Relaxed crystal structures

BaFe2O4 (P21), relaxed in r2SCAN+U:
{"group": "P2_1", "cell": {"a": 5.565, "b": 7.786, "c": 5.589, "beta": 90.3}, "sites": [["Ba", "2a", 0.2196, 0.37, 0.7667], ["Fe", "2a", 0.2617, 0.8733, 0.7664], ["Fe", "2a", 0.2441, 0.1237, 0.276], ["O", "2a", 0.0297, 0.7158, 0.8715], ["O", "2a", 0.4727, 0.2768, 0.3836], ["O", "2a", 0.6247, 0.4837, 0.9575], ["O", "2a", 0.8848, 0.5209, 0.4533]]}

SrFe2O4 (Ama2), relaxed in r2SCAN+U:
{"group": "Ama2", "cell": {"a": 8.595, "b": 9.072, "c": 5.4}, "sites": [["Sr", "4b", 0.25, -0.0066, 0], ["Fe", "8c", 0.0495, 0.3224, 0.0462], ["O", "4a", 0, 0, 0.7028], ["O", "4b", 0.25, 0.2807, 0.158], ["O", "8c", 0.0569, 0.331, 0.7018]]}
